Relaxed structures from a DFT study of a neutral C atom on Ge's site in Cl-covered Ge(001)-2×1

They can include metastable forms and reference structures, such as a clean host or a free molecule. Learned potentials proposed many of the starting structures, and made any amorphous part.

A slab (CCl8Ge111H16), relaxed in r2SCAN+rVV10 with the first 32 atoms held:
136
Lattice="11.3144 0 0 0 11.3144 0 0 0 35" pbc="T T F"
H 3.415 0.586 6
H 9.072 0.586 6
H 5.071 2.242 6
H 10.728 2.242 6
H 0.586 3.415 6
H 6.244 3.415 6
H 2.242 5.071 6
H 7.899 5.071 6
H 3.415 6.244 6
H 9.072 6.244 6
H 5.071 7.899 6
H 10.728 7.899 6
H 0.586 9.072 6
H 6.244 9.072 6
H 2.242 10.728 6
H 7.899 10.728 6
Ge 4.243 1.414 7
Ge 9.9 1.414 7
Ge 1.414 4.243 7
Ge 7.072 4.243 7
Ge 4.243 7.072 7
Ge 9.9 7.072 7
Ge 1.414 9.9 7
Ge 7.072 9.9 7
Ge 0 0 8.414
Ge 5.657 0 8.414
Ge 2.829 2.829 8.414
Ge 8.486 2.829 8.414
Ge 0 5.657 8.414
Ge 5.657 5.657 8.414
Ge 2.829 8.486 8.414
Ge 8.486 8.486 8.414
Ge 1.414 1.414 9.818
Ge 7.071 1.415 9.826
Ge 4.243 4.243 9.824
Ge 9.9 4.243 9.818
Ge 1.415 7.071 9.826
Ge 7.072 7.072 9.816
Ge 4.243 9.9 9.818
Ge 9.9 9.9 9.825
Ge 2.828 0 11.225
Ge 8.486 -0.001 11.239
Ge 0 2.828 11.226
Ge 5.656 2.83 11.239
Ge 2.83 5.657 11.239
Ge 8.486 5.658 11.224
Ge -0.001 8.486 11.239
Ge 5.658 8.486 11.224
Ge 4.236 1.409 12.644
Ge 9.906 1.42 12.645
Ge 1.409 4.237 12.644
Ge 7.076 4.252 12.644
Ge 4.252 7.077 12.644
Ge 9.893 7.066 12.644
Ge 1.419 9.906 12.645
Ge 7.065 9.893 12.644
Ge 0.007 0.008 14.059
Ge 2.82 2.82 14.059
Ge 8.492 2.839 14.053
Ge 11.307 5.65 14.055
Ge 5.668 5.669 14.062
Ge 2.839 8.492 14.053
Ge 8.475 8.475 14.058
Ge 5.65 11.307 14.055
Ge 7.07 1.419 15.441
Ge 4.244 4.244 15.446
Ge 1.418 7.07 15.441
Ge 9.897 9.897 15.444
Ge 1.414 1.414 15.498
Ge 9.899 4.243 15.49
Ge 7.073 7.074 15.508
Ge 4.243 9.899 15.49
Ge 8.485 0.005 16.84
Ge 5.656 2.829 16.848
Ge 2.828 5.656 16.848
Ge 0.005 8.485 16.84
Ge 11.309 2.831 16.916
Ge 8.494 5.653 16.925
Ge 5.653 8.494 16.925
Ge 2.83 11.309 16.916
Ge 4.264 1.439 18.294
Ge 9.874 1.384 18.294
Ge 7.049 4.209 18.298
Ge 1.439 4.265 18.294
Ge 4.209 7.049 18.298
Ge 9.949 7.092 18.296
Ge 1.383 9.874 18.294
Ge 7.092 9.95 18.296
Ge 5.688 0.058 19.728
Ge 2.846 2.846 19.707
Ge 8.446 2.773 19.715
Ge 5.62 5.62 19.697
Ge 0.057 5.688 19.728
Ge 2.773 8.446 19.715
Ge 8.541 8.541 19.672
Ge 11.287 11.287 19.713
Ge 9.915 4.214 21.002
Ge 7.092 7.092 20.954
Ge 4.214 9.915 21.003
Ge 1.408 1.408 21.054
Ge 4.229 4.229 21.195
Ge 9.906 9.906 21.214
Ge 7.066 1.429 21.273
Ge 1.428 7.066 21.273
Ge 8.507 5.672 22.313
Ge 5.671 8.507 22.313
Ge 11.306 2.829 22.434
Ge 2.828 11.306 22.434
Ge 5.638 2.886 22.705
Ge 2.885 5.638 22.705
Ge 11.289 8.491 22.693
Ge 8.491 11.289 22.693
Ge 7.039 4.561 23.913
Ge 4.561 7.039 23.913
Ge 9.773 6.979 23.944
Ge 6.979 9.773 23.944
Ge 4.176 1.351 23.989
Ge 9.914 1.521 23.995
Ge 1.351 4.176 23.989
Ge 1.521 9.914 23.995
C 6.177 6.177 24.844
Ge 7.671 7.671 25.056
Ge 0.506 0.506 25.232
Ge 2.289 2.289 25.243
Ge 8.89 3.458 25.208
Ge 10.765 5.141 25.208
Ge 3.458 8.89 25.208
Ge 5.141 10.765 25.208
Cl 5.616 5.616 26.447
Cl 8.404 2.913 27.233
Cl 11.283 5.714 27.217
Cl 7.949 7.949 27.168
Cl 2.913 8.404 27.233
Cl 5.714 11.282 27.217
Cl 11.28 11.281 27.245
Cl 2.808 2.808 27.267

A slab (CCl8Ge111H16), relaxed in r2SCAN+rVV10 with the first 32 atoms held:
136
Lattice="11.3144 0 0 0 11.3144 0 0 0 35" pbc="T T F"
H 3.415 0.586 6
H 9.072 0.586 6
H 5.071 2.242 6
H 10.728 2.242 6
H 0.586 3.415 6
H 6.244 3.415 6
H 2.242 5.071 6
H 7.899 5.071 6
H 3.415 6.244 6
H 9.072 6.244 6
H 5.071 7.899 6
H 10.728 7.899 6
H 0.586 9.072 6
H 6.244 9.072 6
H 2.242 10.728 6
H 7.899 10.728 6
Ge 4.243 1.414 7
Ge 9.9 1.414 7
Ge 1.414 4.243 7
Ge 7.072 4.243 7
Ge 4.243 7.072 7
Ge 9.9 7.072 7
Ge 1.414 9.9 7
Ge 7.072 9.9 7
Ge 0 0 8.414
Ge 5.657 0 8.414
Ge 2.829 2.829 8.414
Ge 8.486 2.829 8.414
Ge 0 5.657 8.414
Ge 5.657 5.657 8.414
Ge 2.829 8.486 8.414
Ge 8.486 8.486 8.414
Ge 1.415 1.414 9.818
Ge 7.072 1.415 9.825
Ge 4.244 4.243 9.825
Ge 9.899 4.243 9.818
Ge 1.414 7.072 9.824
Ge 7.072 7.071 9.818
Ge 4.242 9.901 9.818
Ge 9.901 9.9 9.824
Ge 2.829 0.001 11.228
Ge 8.486 -0.001 11.236
Ge 0 2.828 11.223
Ge 5.66 2.831 11.241
Ge 2.828 5.657 11.236
Ge 8.483 5.655 11.228
Ge 0.001 8.486 11.239
Ge 5.657 8.486 11.223
Ge 4.24 1.412 12.645
Ge 9.906 1.418 12.64
Ge 1.408 4.238 12.641
Ge 4.247 7.078 12.64
Ge 9.894 7.065 12.642
Ge 1.42 9.906 12.648
Ge 7.066 9.894 12.641
Ge 7.077 4.248 12.656
Ge 0.005 0.01 14.058
Ge 2.822 2.825 14.055
Ge 8.5 2.829 14.061
Ge 11.305 5.648 14.053
Ge 5.657 5.671 14.061
Ge 2.838 8.492 14.058
Ge 8.476 8.476 14.053
Ge 5.654 11.308 14.055
Ge 1.412 7.067 15.443
Ge 9.896 9.898 15.443
Ge 1.418 1.418 15.488
Ge 7.078 1.407 15.453
Ge 4.235 4.249 15.453
Ge 9.907 4.238 15.495
Ge 7.067 7.078 15.495
Ge 4.247 9.904 15.489
Ge 5.659 2.831 16.839
Ge 11.312 8.483 16.838
Ge 2.83 0.002 16.907
Ge 0.018 2.833 16.923
Ge 8.474 5.645 16.903
Ge 2.815 5.661 16.863
Ge 5.662 8.504 16.923
Ge 8.489 11.301 16.863
Ge 4.272 1.444 18.281
Ge 9.894 1.385 18.287
Ge 7.04 4.211 18.297
Ge 1.446 4.266 18.335
Ge 4.213 7.065 18.287
Ge 9.914 7.086 18.266
Ge 1.389 9.875 18.279
Ge 7.095 9.932 18.335
Ge 5.685 0.078 19.734
Ge 8.457 2.773 19.692
Ge 2.907 2.857 19.733
Ge 5.602 5.628 19.692
Ge 11.307 5.695 19.709
Ge 2.793 8.472 19.704
Ge 8.524 8.479 19.709
Ge 11.301 11.279 19.704
Ge 1.452 1.402 21.022
Ge 9.867 4.225 21.023
Ge 7.053 7.038 21.024
Ge 4.231 9.938 21.022
Ge 1.395 7.076 21.181
Ge 9.905 9.881 21.181
Ge 7.081 1.457 21.261
Ge 4.285 4.252 21.261
Ge 0.005 2.808 22.354
Ge 8.369 5.54 22.445
Ge 5.636 8.49 22.354
Ge 2.902 0.073 22.456
Ge 2.763 5.64 22.629
Ge 0.009 8.495 22.634
Ge 8.468 11.249 22.629
Ge 5.895 3.067 22.783
C 7.213 4.385 23.731
Ge 9.887 1.507 23.851
Ge 9.814 6.985 23.898
Ge 4.336 7.058 23.851
Ge 4.293 1.464 24.034
Ge 1.288 4.153 23.96
Ge 6.982 9.774 23.96
Ge 1.501 9.987 23.96
Ge 8.69 3.459 24.818
Ge 6.287 5.862 24.818
Ge 10.635 5.068 25.13
Ge 7.896 7.807 25.13
Ge 0.46 0.567 25.187
Ge 2.296 2.312 25.23
Ge 3.396 8.946 25.187
Ge 5.14 10.782 25.23
Cl 7.96 2.73 26.71
Cl 5.559 5.131 26.71
Cl 11.215 0.022 27.193
Cl 10.992 5.393 27.226
Cl 8.222 8.164 27.226
Cl 2.851 8.386 27.193
Cl 2.678 2.812 27.287
Cl 5.64 11.164 27.287

A slab (CCl8Ge111H16), relaxed in r2SCAN+rVV10 with the first 32 atoms held:
136
Lattice="11.3144 0 0 0 11.3144 0 0 0 35" pbc="T T F"
H 3.415 0.586 6
H 9.072 0.586 6
H 5.071 2.242 6
H 10.728 2.242 6
H 0.586 3.415 6
H 6.244 3.415 6
H 2.242 5.071 6
H 7.899 5.071 6
H 3.415 6.244 6
H 9.072 6.244 6
H 5.071 7.899 6
H 10.728 7.899 6
H 0.586 9.072 6
H 6.244 9.072 6
H 2.242 10.728 6
H 7.899 10.728 6
Ge 4.243 1.414 7
Ge 9.9 1.414 7
Ge 1.414 4.243 7
Ge 7.072 4.243 7
Ge 4.243 7.072 7
Ge 9.9 7.072 7
Ge 1.414 9.9 7
Ge 7.072 9.9 7
Ge 0 0 8.414
Ge 5.657 0 8.414
Ge 2.829 2.829 8.414
Ge 8.486 2.829 8.414
Ge 0 5.657 8.414
Ge 5.657 5.657 8.414
Ge 2.829 8.486 8.414
Ge 8.486 8.486 8.414
Ge 1.415 1.414 9.816
Ge 7.069 1.416 9.827
Ge 4.245 4.241 9.827
Ge 9.9 4.243 9.816
Ge 1.414 7.072 9.825
Ge 7.072 7.071 9.816
Ge 4.242 9.9 9.816
Ge 9.901 9.9 9.825
Ge 2.828 -0.001 11.224
Ge 8.485 0.001 11.236
Ge 0 2.829 11.221
Ge 2.829 5.657 11.236
Ge 8.486 5.658 11.224
Ge 0 8.486 11.242
Ge 5.657 8.486 11.221
Ge 5.657 2.829 11.25
Ge 9.906 1.421 12.639
Ge 1.409 4.236 12.639
Ge 4.25 7.077 12.639
Ge 9.893 7.064 12.647
Ge 1.421 9.907 12.647
Ge 7.065 9.894 12.639
Ge 4.232 1.403 12.652
Ge 7.083 4.254 12.652
Ge 0.006 0.013 14.054
Ge 2.811 2.82 14.059
Ge 8.503 2.837 14.059
Ge 11.309 5.644 14.054
Ge 5.666 5.675 14.059
Ge 2.841 8.491 14.054
Ge 8.473 8.48 14.054
Ge 5.649 11.297 14.06
Ge 7.07 1.416 15.436
Ge 4.244 4.241 15.436
Ge 1.418 7.067 15.437
Ge 9.896 9.904 15.437
Ge 1.399 1.419 15.503
Ge 9.915 4.239 15.503
Ge 7.067 7.087 15.503
Ge 4.247 9.885 15.503
Ge 8.481 0.005 16.839
Ge 5.657 2.829 16.836
Ge 2.834 5.652 16.839
Ge 0 8.486 16.825
Ge 2.829 0 16.9
Ge 8.486 5.657 16.9
Ge 0 2.829 16.96
Ge 5.657 8.486 16.96
Ge 4.267 1.439 18.277
Ge 9.833 1.387 18.32
Ge 7.047 4.219 18.277
Ge 1.481 4.27 18.32
Ge 4.216 7.004 18.32
Ge 9.927 7.098 18.266
Ge 1.387 9.873 18.266
Ge 7.099 9.967 18.32
Ge 5.687 0.096 19.743
Ge 8.39 2.799 19.743
Ge 2.924 2.858 19.743
Ge 5.627 5.561 19.743
Ge 0.037 5.698 19.678
Ge 2.788 8.449 19.678
Ge 8.526 8.523 19.678
Ge 11.277 11.274 19.678
Ge 1.414 1.414 20.971
Ge 9.901 4.243 20.971
Ge 7.072 7.072 20.971
Ge 4.243 9.9 20.971
Ge 1.432 7.054 21.18
Ge 9.883 9.918 21.18
Ge 6.893 1.593 21.363
Ge 4.422 4.064 21.363
Ge 2.887 0.058 22.33
Ge 0 2.829 22.345
Ge 8.427 5.599 22.33
Ge 5.657 8.486 22.345
C 5.657 2.829 22.546
Ge 8.456 0.03 22.638
Ge 2.859 5.627 22.638
Ge 0 8.486 22.641
Ge 4.388 1.56 23.664
Ge 6.926 4.097 23.664
Ge 10.01 1.455 23.91
Ge 1.304 4.202 23.91
Ge 9.788 6.96 23.898
Ge 4.284 7.181 23.91
Ge 7.031 9.79 23.91
Ge 1.526 10.012 23.899
Ge 2.462 2.386 25.037
Ge 8.852 3.271 25.038
Ge 6.1 6.023 25.038
Ge 5.215 10.948 25.037
Ge 0.652 0.6 25.138
Ge 10.662 5.057 25.138
Ge 7.886 7.834 25.138
Ge 3.429 9.138 25.138
Cl 5.701 0.166 27.064
Cl 8.32 2.786 27.065
Cl 2.995 2.872 27.064
Cl 5.614 5.491 27.064
Cl 0.182 0.165 27.192
Cl 11.131 5.493 27.192
Cl 8.322 8.303 27.192
Cl 2.994 8.67 27.192

A slab (CCl8Ge111H16), relaxed in r2SCAN+rVV10 with the first 32 atoms held:
136
Lattice="11.3144 0 0 0 11.3144 0 0 0 35" pbc="T T F"
H 3.415 0.586 6
H 9.072 0.586 6
H 5.071 2.242 6
H 10.728 2.242 6
H 0.586 3.415 6
H 6.244 3.415 6
H 2.242 5.071 6
H 7.899 5.071 6
H 3.415 6.244 6
H 9.072 6.244 6
H 5.071 7.899 6
H 10.728 7.899 6
H 0.586 9.072 6
H 6.244 9.072 6
H 2.242 10.728 6
H 7.899 10.728 6
Ge 4.243 1.414 7
Ge 9.9 1.414 7
Ge 1.414 4.243 7
Ge 7.072 4.243 7
Ge 4.243 7.072 7
Ge 9.9 7.072 7
Ge 1.414 9.9 7
Ge 7.072 9.9 7
Ge 0 0 8.414
Ge 5.657 0 8.414
Ge 2.829 2.829 8.414
Ge 8.486 2.829 8.414
Ge 0 5.657 8.414
Ge 5.657 5.657 8.414
Ge 2.829 8.486 8.414
Ge 8.486 8.486 8.414
Ge 1.415 1.414 9.819
Ge 7.071 1.415 9.822
Ge 4.243 4.242 9.822
Ge 9.897 4.246 9.821
Ge 1.414 7.072 9.822
Ge 7.074 7.069 9.821
Ge 4.242 9.901 9.819
Ge 9.901 9.9 9.822
Ge 2.829 0 11.231
Ge 8.486 0 11.232
Ge 5.656 2.828 11.236
Ge 11.313 2.83 11.223
Ge 2.829 5.657 11.232
Ge 8.486 5.657 11.241
Ge 0.001 8.487 11.235
Ge 5.659 8.484 11.223
Ge 4.24 1.412 12.647
Ge 9.902 1.42 12.638
Ge 1.409 4.241 12.638
Ge 4.248 7.074 12.638
Ge 1.417 9.903 12.647
Ge 7.069 9.895 12.638
Ge 7.068 4.24 12.653
Ge 9.903 7.075 12.653
Ge 0.001 0.011 14.052
Ge 2.818 2.827 14.052
Ge 8.49 2.823 14.061
Ge 0.005 5.653 14.061
Ge 5.652 5.661 14.061
Ge 2.839 8.487 14.052
Ge 8.482 8.491 14.061
Ge 5.656 11.304 14.052
Ge 1.41 1.418 15.479
Ge 7.075 1.393 15.461
Ge 4.222 4.247 15.461
Ge 9.898 4.245 15.475
Ge 1.435 7.068 15.461
Ge 7.073 7.069 15.475
Ge 4.247 9.896 15.479
Ge 9.896 9.921 15.461
Ge 5.648 2.82 16.834
Ge 0.009 8.495 16.834
Ge 2.828 0 16.887
Ge 8.486 0 16.907
Ge 11.308 2.835 16.896
Ge 2.828 5.657 16.907
Ge 8.486 5.657 16.894
Ge 5.663 8.48 16.896
Ge 4.257 1.429 18.275
Ge 9.881 1.443 18.324
Ge 7.042 4.214 18.261
Ge 1.385 4.262 18.324
Ge 4.272 7.052 18.324
Ge 9.929 7.101 18.261
Ge 1.399 9.885 18.275
Ge 7.091 9.871 18.324
Ge 5.68 0.017 19.683
Ge 2.845 2.851 19.683
Ge 8.442 2.869 19.737
Ge 5.697 5.614 19.737
Ge 11.274 5.701 19.737
Ge 8.529 8.446 19.737
Ge 2.812 8.463 19.683
Ge 11.292 11.298 19.683
Ge 1.39 1.439 21.017
Ge 4.267 9.876 21.017
Ge 7.064 1.411 21.156
Ge 4.24 4.236 21.156
Ge 9.694 4.449 21.16
Ge 7.277 6.866 21.16
Ge 1.417 7.078 21.156
Ge 9.907 9.904 21.156
C 8.486 5.657 22.316
Ge 2.828 0 22.413
Ge 11.241 2.902 22.357
Ge 5.73 8.413 22.357
Ge 8.486 0 22.595
Ge 5.71 2.882 22.579
Ge 2.828 5.657 22.595
Ge 11.261 8.432 22.579
Ge 7.332 4.503 23.607
Ge 9.64 6.811 23.607
Ge 4.221 1.393 23.947
Ge 9.967 1.47 23.893
Ge 1.359 4.176 23.893
Ge 4.298 7.138 23.893
Ge 7.005 9.845 23.893
Ge 1.436 9.922 23.947
Ge 9.005 3.381 25.038
Ge 10.763 5.138 25.038
Ge 6.209 6.176 25.037
Ge 7.966 7.934 25.037
Ge 0.517 0.524 25.168
Ge 2.304 2.312 25.168
Ge 3.353 9.003 25.168
Ge 5.14 10.79 25.168
Cl 8.245 2.9 26.989
Cl 5.729 5.416 26.988
Cl 11.245 5.899 26.988
Cl 8.727 8.413 26.988
Cl 11.289 0.08 27.202
Cl 2.748 2.854 27.202
Cl 2.909 8.461 27.203
Cl 5.682 11.235 27.202

A slab (CCl8Ge111H16), relaxed in r2SCAN+rVV10 with the first 32 atoms held:
136
Lattice="11.3144 0 0 0 11.3144 0 0 0 35" pbc="T T F"
H 3.415 0.586 6
H 9.072 0.586 6
H 5.071 2.242 6
H 10.728 2.242 6
H 0.586 3.415 6
H 6.244 3.415 6
H 2.242 5.071 6
H 7.899 5.071 6
H 3.415 6.244 6
H 9.072 6.244 6
H 5.071 7.899 6
H 10.728 7.899 6
H 0.586 9.072 6
H 6.244 9.072 6
H 2.242 10.728 6
H 7.899 10.728 6
Ge 4.243 1.414 7
Ge 9.9 1.414 7
Ge 1.414 4.243 7
Ge 7.072 4.243 7
Ge 4.243 7.072 7
Ge 9.9 7.072 7
Ge 1.414 9.9 7
Ge 7.072 9.9 7
Ge 0 0 8.414
Ge 5.657 0 8.414
Ge 2.829 2.829 8.414
Ge 8.486 2.829 8.414
Ge 0 5.657 8.414
Ge 5.657 5.657 8.414
Ge 2.829 8.486 8.414
Ge 8.486 8.486 8.414
Ge 1.415 1.415 9.816
Ge 7.072 1.414 9.824
Ge 4.243 4.243 9.834
Ge 9.9 4.243 9.815
Ge 1.414 7.072 9.824
Ge 7.071 7.071 9.816
Ge 4.243 9.9 9.815
Ge 9.9 9.9 9.827
Ge 2.83 0 11.221
Ge 8.485 0.001 11.24
Ge 0 2.83 11.221
Ge 5.663 2.823 11.246
Ge 2.823 5.663 11.246
Ge 8.486 5.656 11.221
Ge 0.001 8.485 11.24
Ge 5.656 8.486 11.221
Ge 4.239 1.399 12.647
Ge 9.908 1.424 12.641
Ge 1.399 4.239 12.648
Ge 7.087 4.247 12.648
Ge 4.247 7.087 12.648
Ge 9.892 7.062 12.641
Ge 1.423 9.908 12.641
Ge 7.062 9.892 12.641
Ge 0.011 0.011 14.048
Ge 2.823 2.823 14.045
Ge 5.663 5.663 14.045
Ge 8.474 8.475 14.048
Ge 8.51 2.839 14.067
Ge 11.289 5.647 14.067
Ge 2.839 8.511 14.067
Ge 5.646 11.289 14.067
Ge 7.073 1.412 15.43
Ge 4.243 4.243 15.434
Ge 1.412 7.074 15.43
Ge 9.9 9.9 15.425
Ge 1.42 1.42 15.48
Ge 9.9 4.243 15.538
Ge 7.065 7.066 15.481
Ge 4.243 9.9 15.538
Ge 5.66 2.826 16.828
Ge 2.826 5.66 16.828
Ge 11.312 8.489 16.824
Ge 8.488 11.312 16.824
Ge 2.83 0.049 16.94
Ge 0.049 2.83 16.94
Ge 8.437 5.655 16.94
Ge 5.655 8.437 16.94
Ge 9.882 1.391 18.261
Ge 4.276 1.51 18.334
Ge 6.976 4.21 18.334
Ge 1.51 4.276 18.334
Ge 4.209 6.976 18.334
Ge 9.918 7.095 18.261
Ge 1.391 9.882 18.261
Ge 7.095 9.918 18.261
Ge 5.69 0.031 19.661
Ge 8.455 2.795 19.661
Ge 0.031 5.691 19.661
Ge 2.795 8.455 19.661
Ge 8.489 8.489 19.66
Ge 11.311 11.312 19.66
Ge 3.051 3.051 19.865
Ge 5.434 5.435 19.865
Ge 1.474 1.475 20.961
Ge 9.9 4.243 20.976
Ge 7.011 7.012 20.961
Ge 4.243 9.9 20.976
Ge 7.012 1.474 21.144
C 4.243 4.243 21.141
Ge 1.474 7.012 21.144
Ge 9.9 9.9 21.148
Ge 11.312 2.806 22.334
Ge 8.488 5.68 22.335
Ge 5.68 8.488 22.334
Ge 2.806 11.312 22.335
Ge 5.457 3.029 22.376
Ge 3.028 5.457 22.376
Ge 8.459 0.027 22.586
Ge 0.027 8.459 22.586
Ge 4.154 1.413 23.809
Ge 1.413 4.154 23.808
Ge 7.073 4.332 23.808
Ge 4.332 7.073 23.808
Ge 9.964 1.46 23.882
Ge 9.836 7.026 23.882
Ge 7.026 9.836 23.883
Ge 1.46 9.964 23.882
Ge 2.293 2.294 25.128
Ge 8.979 3.356 25.052
Ge 10.821 5.13 25.052
Ge 6.192 6.192 25.128
Ge 3.356 8.979 25.052
Ge 5.13 10.821 25.052
Ge 0.515 0.515 25.154
Ge 7.971 7.971 25.154
Cl 5.585 0.015 27.093
Cl 2.835 2.835 27.136
Cl 8.471 2.901 27.093
Cl 0.015 5.585 27.093
Cl 5.65 5.65 27.136
Cl 2.901 8.471 27.093
Cl 8.496 8.495 27.171
Cl 11.305 11.305 27.171

A slab (CCl8Ge111H16), relaxed in r2SCAN+rVV10 with the first 32 atoms held:
136
Lattice="11.3144 0 0 0 11.3144 0 0 0 35" pbc="T T F"
H 3.415 0.586 6
H 9.072 0.586 6
H 5.071 2.242 6
H 10.728 2.242 6
H 0.586 3.415 6
H 6.244 3.415 6
H 2.242 5.071 6
H 7.899 5.071 6
H 3.415 6.244 6
H 9.072 6.244 6
H 5.071 7.899 6
H 10.728 7.899 6
H 0.586 9.072 6
H 6.244 9.072 6
H 2.242 10.728 6
H 7.899 10.728 6
Ge 4.243 1.414 7
Ge 9.9 1.414 7
Ge 1.414 4.243 7
Ge 7.072 4.243 7
Ge 4.243 7.072 7
Ge 9.9 7.072 7
Ge 1.414 9.9 7
Ge 7.072 9.9 7
Ge 0 0 8.414
Ge 5.657 0 8.414
Ge 2.829 2.829 8.414
Ge 8.486 2.829 8.414
Ge 0 5.657 8.414
Ge 5.657 5.657 8.414
Ge 2.829 8.486 8.414
Ge 8.486 8.486 8.414
Ge 1.414 1.414 9.821
Ge 7.072 1.414 9.821
Ge 4.244 4.244 9.821
Ge 9.901 4.242 9.818
Ge 1.414 7.071 9.821
Ge 7.072 7.071 9.828
Ge 4.243 9.9 9.818
Ge 9.899 9.899 9.821
Ge -0.001 2.83 11.228
Ge 5.659 2.83 11.232
Ge 2.83 5.659 11.232
Ge 8.492 5.651 11.235
Ge 5.651 8.492 11.235
Ge 11.313 8.484 11.232
Ge 2.83 11.313 11.228
Ge 8.484 11.313 11.232
Ge 4.243 1.414 12.639
Ge 9.9 1.415 12.639
Ge 1.414 4.243 12.639
Ge 7.077 4.237 12.648
Ge 4.237 7.077 12.648
Ge 9.906 7.066 12.648
Ge 1.415 9.9 12.639
Ge 7.066 9.906 12.648
Ge 0.003 0.003 14.047
Ge 2.826 2.826 14.047
Ge 5.666 5.666 14.046
Ge 8.478 8.478 14.046
Ge 5.654 0.014 14.065
Ge 8.489 2.815 14.065
Ge 0.014 5.654 14.066
Ge 2.815 8.489 14.066
Ge 4.248 4.248 15.439
Ge 9.895 9.895 15.439
Ge 1.415 1.414 15.466
Ge 7.072 1.414 15.499
Ge 9.907 4.236 15.465
Ge 1.414 7.071 15.499
Ge 7.072 7.072 15.477
Ge 4.236 9.907 15.465
Ge 2.825 0.004 16.884
Ge 0.004 2.825 16.884
Ge 5.657 2.876 16.882
Ge 8.496 5.647 16.879
Ge 2.877 5.657 16.882
Ge 5.648 8.496 16.879
Ge 11.267 8.486 16.882
Ge 8.486 11.267 16.882
Ge 4.26 1.441 18.266
Ge 9.883 1.388 18.266
Ge 1.441 4.26 18.266
Ge 7.066 4.289 18.327
Ge 4.289 7.066 18.327
Ge 9.854 7.077 18.327
Ge 1.388 9.883 18.266
Ge 7.078 9.854 18.327
Ge 5.683 0.031 19.665
Ge 8.46 2.798 19.665
Ge 2.886 2.886 19.671
Ge 0.031 5.683 19.665
Ge 2.798 8.46 19.665
Ge 11.257 11.257 19.671
Ge 5.837 5.837 19.837
Ge 8.306 8.306 19.837
Ge 1.414 1.414 20.984
Ge 9.836 4.307 20.974
C 7.071 7.072 20.963
Ge 4.308 9.835 20.973
Ge 4.31 4.31 21.144
Ge 9.834 9.834 21.143
Ge 7.072 1.414 21.159
Ge 1.414 7.072 21.159
Ge 8.278 5.865 22.141
Ge 5.865 8.278 22.141
Ge 11.284 2.859 22.355
Ge 2.859 11.284 22.355
Ge 5.645 2.838 22.585
Ge 2.838 5.645 22.585
Ge 11.305 8.499 22.585
Ge 8.499 11.305 22.585
Ge 7.113 4.394 23.775
Ge 9.749 7.03 23.775
Ge 4.395 7.113 23.775
Ge 7.03 9.749 23.775
Ge 4.182 1.358 23.895
Ge 9.961 1.47 23.895
Ge 1.358 4.182 23.895
Ge 1.47 9.961 23.895
Ge 8.979 3.397 25.026
Ge 10.746 5.164 25.025
Ge 3.398 8.979 25.025
Ge 5.164 10.746 25.025
Ge 0.525 0.524 25.158
Ge 2.304 2.304 25.157
Ge 6.181 6.181 25.155
Ge 7.962 7.962 25.155
Cl 8.328 2.97 27.033
Cl 11.173 5.816 27.033
Cl 2.971 8.327 27.033
Cl 5.817 11.173 27.032
Cl 5.616 5.616 27.147
Cl 8.527 8.527 27.147
Cl 0.008 0.008 27.181
Cl 2.821 2.821 27.18
